Relaxed crystal structures

MgGeO3 (Cmcm), relaxed in r2SCAN:
{"group": "Cmcm", "cell": {"a": 2.81, "b": 9.336, "c": 6.933}, "sites": [["Mg", "4c", 0, 0.2598, 0.25], ["Ge", "4a", 0, 0, 0], ["O", "4c", 0, 0.9162, 0.25], ["O", "8f", 0, 0.3687, 0.5603]]}

Bi3Ge3O11 (Pn-3), relaxed in r2SCAN:
{"group": "Pn-3", "origin": 2, "cell": {"a": 9.149}, "sites": [["Bi", "8e", 0.3877, 0.3877, 0.3877], ["Bi", "4b", 0, 0, 0], ["Ge", "12g", 0.4031, 0.75, 0.25], ["O", "8e", 0.1457, 0.1457, 0.1457], ["O", "12f", 0.6125, 0.25, 0.25], ["O", "24h", 0.592, 0.245, 0.5374]]}

TlHgGe2O7 (Imma), relaxed in r2SCAN:
{"group": "Imma", "cell": {"a": 6.956, "b": 7.17, "c": 9.911}, "sites": [["Tl", "4b", 0, 0, 0.5], ["Hg", "4d", 0.25, 0.25, 0.75], ["Ge", "4a", 0, 0, 0], ["Ge", "4c", 0.25, 0.25, 0.25], ["O", "4e", 0, 0.25, 0.6227], ["O", "4e", 0, 0.25, 0.322], ["O", "4e", 0, 0.25, 0.9237], ["O", "16j", 0.1992, 0.4418, 0.1214]]}

Bi3PtGe2O11 (Pnnn), relaxed in r2SCAN:
{"group": "Pnnn", "origin": 2, "cell": {"a": 9.333, "b": 9.246, "c": 9.178}, "sites": [["Bi", "8m", 0.3833, 0.3826, 0.3898], ["Bi", "4f", 0, 0, 0], ["Pt", "4h", 0.5936, 0.25, 0.75], ["Ge", "4j", 0.75, 0.5942, 0.25], ["Ge", "4l", 0.25, 0.75, 0.6004], ["O", "8m", 0.1471, 0.1464, 0.1467], ["O", "4g", 0.6136, 0.25, 0.25], ["O", "4i", 0.25, 0.6042, 0.25], ["O", "4k", 0.25, 0.25, 0.6142], ["O", "8m", 0.5913, 0.2435, 0.5341], ["O", "8m", 0.542, 0.5837, 0.2448], ["O", "8m", 0.2471, 0.5391, 0.5916]]}

Bi3PdGe2O11 (Pnnn), relaxed in r2SCAN:
{"group": "Pnnn", "origin": 2, "cell": {"a": 9.303, "b": 9.197, "c": 9.163}, "sites": [["Bi", "8m", 0.3842, 0.3854, 0.3892], ["Bi", "4f", 0, 0, 0], ["Pd", "4h", 0.5948, 0.25, 0.75], ["Ge", "4j", 0.75, 0.5947, 0.25], ["Ge", "4l", 0.25, 0.75, 0.5994], ["O", "8m", 0.1467, 0.1458, 0.146], ["O", "4g", 0.6135, 0.25, 0.25], ["O", "4i", 0.25, 0.6034, 0.25], ["O", "4k", 0.25, 0.25, 0.614], ["O", "8m", 0.5915, 0.2435, 0.5333], ["O", "8m", 0.5417, 0.5826, 0.2439], ["O", "8m", 0.2467, 0.5384, 0.5911]]}

Bi3MnGe2O11 (Pnnn), relaxed in r2SCAN:
{"group": "Pnnn", "origin": 2, "cell": {"a": 9.171, "b": 9.144, "c": 9.09}, "sites": [["Bi", "8m", 0.3886, 0.3852, 0.3894], ["Bi", "4f", 0, 0, 0], ["Mn", "4h", 0.5985, 0.25, 0.75], ["Ge", "4j", 0.75, 0.5959, 0.25], ["Ge", "4l", 0.25, 0.75, 0.5968], ["O", "8m", 0.1468, 0.1445, 0.1459], ["O", "4g", 0.612, 0.25, 0.25], ["O", "4i", 0.25, 0.6151, 0.25], ["O", "4k", 0.25, 0.25, 0.6121], ["O", "8m", 0.5932, 0.2437, 0.5394], ["O", "8m", 0.5371, 0.591, 0.2441], ["O", "8m", 0.247, 0.538, 0.5912]]}

Bi3PtGe2O11 (P222), relaxed in r2SCAN:
{"group": "P222", "cell": {"a": 9.261, "b": 9.293, "c": 9.219}, "sites": [["Bi", "4u", 0.1374, 0.1278, 0.14], ["Bi", "4u", 0.3643, 0.3631, 0.3676], ["Bi", "4u", 0.7524, 0.7566, 0.7408], ["Pt", "2k", 0.1568, 0.5, 0], ["Pt", "2o", 0.5, 0.3411, 0], ["Ge", "2j", 0.3486, 0, 0.5], ["Ge", "2n", 0, 0.1535, 0.5], ["Ge", "2r", 0.5, 0, 0.1543], ["Ge", "2s", 0, 0.5, 0.349], ["O", "4u", 0.8974, 0.8964, 0.8967], ["O", "4u", 0.603, 0.6034, 0.6032], ["O", "2i", 0.3647, 0, 0], ["O", "2l", 0.1368, 0.5, 0.5], ["O", "2m", 0, 0.3558, 0], ["O", "2p", 0.5, 0.1362, 0.5], ["O", "2q", 0, 0, 0.3635], ["O", "2t", 0.5, 0.5, 0.1453], ["O", "4u", 0.3417, 0.9961, 0.2891], ["O", "4u", 0.1577, 0.5044, 0.2163], ["O", "4u", 0.2895, 0.333, 0.9967], ["O", "4u", 0.2128, 0.1558, 0.5051], ["O", "4u", 0.9955, 0.2871, 0.3445], ["O", "4u", 0.5038, 0.2067, 0.1683]]}

Bi3PtGe2O11 (Pc), relaxed in r2SCAN:
{"group": "Pn", "cell": {"a": 9.309, "b": 9.219, "c": 9.264, "beta": 90.14}, "sites": [["Bi", "2a", 0.385, 0.3795, 0.385], ["Bi", "2a", 0.1202, 0.3914, 0.1104], ["Bi", "2a", 0.386, 0.1193, 0.1005], ["Bi", "2a", 0.123, 0.1082, 0.374], ["Bi", "2a", 0.0047, 0.0023, -0.009], ["Bi", "2a", 0.0107, 0.5047, 0.4958], ["Pt", "2a", 0.7522, 0.252, 0.3938], ["Pt", "2a", 0.4042, 0.7487, 0.2398], ["Ge", "2a", 0.7517, 0.2479, 0.0839], ["Ge", "2a", 0.0895, 0.7503, 0.241], ["Ge", "2a", 0.2553, 0.4018, 0.74], ["Ge", "2a", 0.2534, 0.0965, 0.7379], ["O", "2a", 0.1508, 0.1489, 0.1378], ["O", "2a", 0.3563, 0.1447, 0.3423], ["O", "2a", 0.1491, 0.3529, 0.3462], ["O", "2a", 0.3572, 0.3546, 0.1392], ["O", "2a", 0.2537, 0.2509, 0.6027], ["O", "2a", 0.2524, 0.2485, 0.8753], ["O", "2a", 0.6136, 0.2492, 0.2342], ["O", "2a", 0.8916, 0.2517, 0.2326], ["O", "2a", 0.2406, 0.6102, 0.2373], ["O", "2a", 0.2418, 0.8886, 0.2418], ["O", "2a", 0.2471, 0.5383, 0.5834], ["O", "2a", 0.2577, 0.5338, 0.8987], ["O", "2a", 0.2479, 0.9637, 0.8981], ["O", "2a", 0.2559, 0.9623, 0.5824], ["O", "2a", 0.5843, 0.2446, 0.5317], ["O", "2a", 0.9075, 0.2469, 0.9537], ["O", "2a", 0.5939, 0.2579, 0.9535], ["O", "2a", 0.9158, 0.2548, 0.5302], ["O", "2a", 0.5453, 0.5843, 0.2354], ["O", "2a", 0.9626, 0.5926, 0.2454], ["O", "2a", 0.5444, 0.9145, 0.2459], ["O", "2a", 0.9621, 0.9083, 0.2403]]}
